Relaxed structures: C2/m NbTe2(10-1) on C2221 Y3TaO7(010)

2 cells of NbTe2(10-1) on 2 of Y3TaO7(010), with [010] along [100]; the film is strained by +2.4% and +1.3% in the plane and −1.6% along its normal. The learned potential PET-MAD placed the film on the substrate, for up to three pairs of terminations. DFT then relaxed up to 6 Å on each side of the interface, with the rest of the substrate held and the rest of the film rigid, and the same atoms of each slab alone.

The interface (18 Nb, 112 O, 16 Ta, 36 Te and 48 Y atoms), relaxed in r2SCAN+rVV10:
230
Lattice="0 7.4513 0 -14.8489 0 0 0 0 50.4" pbc="T T F"
O -12.992 7.445 6.618
O -5.568 7.445 6.618
Y -12.951 1.614 7.897
Y -5.526 1.614 7.897
Y -13.033 5.825 7.9
Y -5.608 5.825 7.9
O -12.992 3.72 8.646
O -5.568 3.72 8.646
O -10.964 1.573 8.945
O -7.538 1.581 8.905
O -3.54 1.573 8.945
O -0.113 1.581 8.905
O -11.022 5.861 8.911
O -3.597 5.861 8.911
O -7.595 5.867 8.953
O -0.17 5.867 8.953
O -12.992 7.448 9.522
O -5.568 7.448 9.522
Ta -11.08 0.025 10.084
Ta -3.655 0.025 10.084
Ta -7.477 7.423 10.085
Ta -0.052 7.423 10.085
Y -14.74 3.518 10.167
Y -7.315 3.518 10.167
Y -11.249 3.925 10.173
Y -3.824 3.925 10.173
O -9.28 7.449 10.853
O -1.855 7.449 10.853
O -9.28 3.727 11.263
O -1.856 3.727 11.263
O -11.428 1.295 11.546
O -4.004 1.295 11.546
O -14.671 1.525 11.458
O -7.247 1.525 11.458
O -12.996 3.727 11.526
O -5.572 3.727 11.526
O -11.318 5.932 11.463
O -3.893 5.932 11.463
O -14.552 6.171 11.555
O -7.128 6.171 11.555
Y -9.328 1.727 12.56
Y -1.903 1.727 12.56
Y -9.231 5.725 12.559
Y -1.806 5.725 12.559
Y -13.045 1.944 12.927
Y -5.62 1.944 12.927
Y -12.939 5.505 12.931
Y -5.514 5.505 12.931
O -9.281 0 13.927
O -1.856 0 13.927
O -12.993 0 14.029
O -5.568 0 14.029
O -7.732 2.353 14.045
O -0.308 2.353 14.045
O -10.829 5.098 14.045
O -3.405 5.098 14.045
O -10.948 2.202 14.092
O -3.524 2.202 14.092
O -7.613 5.249 14.092
O -0.188 5.249 14.092
O -12.993 3.726 14.675
O -5.568 3.726 14.675
Y -11.137 0.195 15.38
Y -3.712 0.195 15.38
Ta -11.137 3.733 15.38
Ta -7.425 3.718 15.38
Ta -3.712 3.733 15.38
Ta 0 3.718 15.38
Y -7.425 7.256 15.38
Y 0 7.256 15.38
O -9.281 3.726 16.084
O -1.856 3.726 16.084
O -9.281 0 16.731
O -1.856 0 16.731
O -11.325 2.202 16.668
O -3.9 2.202 16.668
O -14.541 2.353 16.715
O -7.117 2.353 16.715
O -11.444 5.098 16.715
O -4.02 5.098 16.715
O -14.661 5.249 16.668
O -7.236 5.249 16.668
O -12.993 0 16.832
O -5.568 0 16.832
Y -9.227 1.991 17.813
Y -1.802 1.991 17.813
Y -9.334 5.46 17.813
Y -1.91 5.46 17.813
Y -12.939 1.735 18.181
Y -5.515 1.735 18.181
Y -13.046 5.716 18.181
Y -5.622 5.716 18.181
O -9.281 3.726 19.161
O -1.856 3.726 19.161
O -10.829 1.372 19.278
O -3.405 1.372 19.278
O -7.613 1.524 19.325
O -0.188 1.524 19.325
O -12.993 3.726 19.262
O -5.568 3.726 19.262
O -10.948 5.928 19.325
O -3.524 5.928 19.325
O -7.732 6.079 19.278
O -0.308 6.079 19.278
O -12.993 0 19.909
O -5.568 0 19.909
Ta -11.137 0.008 20.613
Ta -3.712 0.008 20.613
Y -7.425 3.531 20.613
Y 0 3.531 20.613
Y -11.137 3.921 20.613
Y -3.712 3.921 20.613
Ta -7.425 7.444 20.613
Ta 0 7.444 20.613
O -9.281 0 21.318
O -1.856 0 21.318
O -11.444 1.372 21.948
O -4.02 1.372 21.948
O -14.661 1.524 21.901
O -7.236 1.524 21.901
O -11.325 5.928 21.901
O -3.9 5.928 21.901
O -14.541 6.079 21.948
O -7.117 6.079 21.948
O -9.281 3.726 21.964
O -1.856 3.726 21.964
O -12.993 3.726 22.066
O -5.568 3.726 22.066
Y -9.338 1.778 23.017
Y -1.905 1.779 23.044
Y -1.79 5.676 23.018
Y -9.229 5.669 23.059
Y -13.046 2.012 23.448
Y -5.623 2.007 23.425
Y -5.516 5.441 23.425
Y -12.94 5.442 23.451
O -7.737 2.572 24.309
O -3.386 4.913 24.344
O -9.232 0.027 24.403
O -1.878 7.434 24.399
O -10.959 2.21 24.528
O -3.524 2.213 24.505
O -0.308 2.413 24.517
O -7.601 5.229 24.497
O -0.174 5.243 24.535
O -10.847 5.11 24.578
O -12.992 0.003 24.69
O -5.559 7.447 24.661
O -12.99 3.724 25.224
O -5.56 3.717 25.224
Y -10.993 0.225 25.719
Y -0.13 7.218 25.75
Y -3.61 0.237 25.779
Y -7.503 7.203 25.793
Ta -7.417 3.68 25.858
Ta -3.715 3.761 25.859
Ta -14.815 3.708 25.971
Ta -11.172 3.737 25.992
O -9.271 3.696 26.531
O -1.858 3.743 26.582
O -7.322 1.975 26.829
O -3.817 5.413 26.892
O -3.775 2.143 27.043
O -7.321 5.315 27.012
O -11.177 2.067 27.101
O -14.807 5.361 27.109
O -1.841 0.051 27.201
O -14.686 2.236 27.174
O -9.294 7.353 27.23
O -11.302 5.106 27.284
Y -9.18 1.903 28.099
Y -1.972 5.509 28.121
Y -1.843 2.022 28.154
Y -9.257 5.394 28.182
O -8.329 3.631 29.102
O -2.137 3.768 29.463
Te -5.613 1.587 29.613
Te -5.606 5.506 29.745
Nb -7.388 3.361 30.762
Te -2.43 0.014 30.864
Nb -7.127 7.294 31.147
Te -3.036 3.708 31.322
Te -9.342 1.599 31.447
Te -9.259 5.558 31.412
Nb -4.447 1.466 32.237
Nb -4.344 5.969 32.327
Te -14.699 1.836 32.933
Te -14.692 5.55 32.943
Te -6.151 3.707 33.194
Nb -1.92 7.406 33.591
Nb -1.89 3.712 33.686
Te -6.34 7.404 33.658
Te -11.572 3.683 34.035
Te -11.576 7.411 34.04
Te -3.526 1.821 34.922
Te -3.518 5.579 34.975
Nb -13.065 1.819 35.403
Nb -13.055 5.552 35.404
Te -8.832 1.846 35.512
Te -8.832 5.551 35.513
Te -0.287 3.684 36.011
Te -0.287 7.41 36.011
Nb -10.559 3.694 36.761
Nb -10.559 7.42 36.761
Te -5.992 3.715 37.512
Te -5.992 7.441 37.512
Te -12.31 1.833 38
Te -12.31 5.559 38
Nb -8.076 1.844 38.089
Nb -8.076 5.57 38.089
Te -2.8 1.85 38.483
Te -2.8 5.576 38.483
Te -9.551 3.705 39.467
Te -9.551 7.43 39.467
Nb -4.25 3.71 39.878
Te -0.076 3.713 39.859
Nb -4.25 7.436 39.878
Te -0.076 7.439 39.859
Te -6.331 1.842 40.487
Te -6.331 5.567 40.487
Nb -1.801 1.849 41.157
Nb -1.801 5.575 41.157
Te -12.005 1.848 42.214
Te -12.005 5.573 42.214
Nb -14.022 3.711 42.327
Nb -14.022 7.436 42.327
Te -3.504 3.712 42.452
Te -3.504 7.438 42.452
Te -0.615 1.846 43.794
Te -0.615 5.572 43.794

The strained slab of C2/m NbTe2(10-1) alone (18 Nb and 36 Te atoms), relaxed in r2SCAN+rVV10:
54
Lattice="0 7.4513 0 -14.8489 0 0 0 0 28" pbc="T T F"
Te -5.468 1.816 6.966
Te -5.467 5.55 6.966
Te -2.577 7.408 8.265
Nb -6.988 3.685 8.351
Te -2.646 3.682 8.351
Nb -6.999 7.41 8.368
Te -9.013 1.817 8.595
Te -9.013 5.545 8.597
Nb -4.309 1.688 9.621
Nb -4.307 5.673 9.622
Te -14.726 1.817 10.279
Te -14.726 5.544 10.282
Te -6.113 3.683 10.799
Nb -1.933 3.682 10.942
Te -6.196 7.408 10.867
Nb -1.942 7.407 10.922
Te -11.464 3.681 11.272
Te -11.461 7.407 11.271
Te -3.458 1.814 12.301
Te -3.457 5.548 12.302
Nb -12.947 1.814 12.652
Te -8.72 1.827 12.749
Nb -12.947 5.545 12.653
Te -8.72 5.552 12.749
Te -0.179 3.677 13.251
Te -0.179 7.403 13.251
Nb -10.451 3.687 14.001
Nb -10.451 7.413 14.001
Te -5.884 3.708 14.752
Te -5.884 7.434 14.752
Te -12.202 1.826 15.24
Te -12.202 5.552 15.24
Nb -7.968 1.837 15.329
Nb -7.968 5.563 15.329
Te -2.692 1.843 15.723
Te -2.692 5.569 15.723
Te -9.443 3.698 16.707
Te -9.443 7.423 16.707
Te -14.816 3.707 17.099
Nb -4.142 3.703 17.118
Te -14.816 7.432 17.099
Nb -4.142 7.429 17.118
Te -6.223 1.835 17.727
Te -6.223 5.561 17.727
Nb -1.692 1.842 18.397
Nb -1.692 5.568 18.397
Te -11.897 1.841 19.454
Te -11.897 5.566 19.454
Nb -13.914 3.704 19.567
Nb -13.914 7.429 19.567
Te -3.396 3.705 19.693
Te -3.396 7.431 19.693
Te -0.507 1.839 21.034
Te -0.507 5.565 21.034
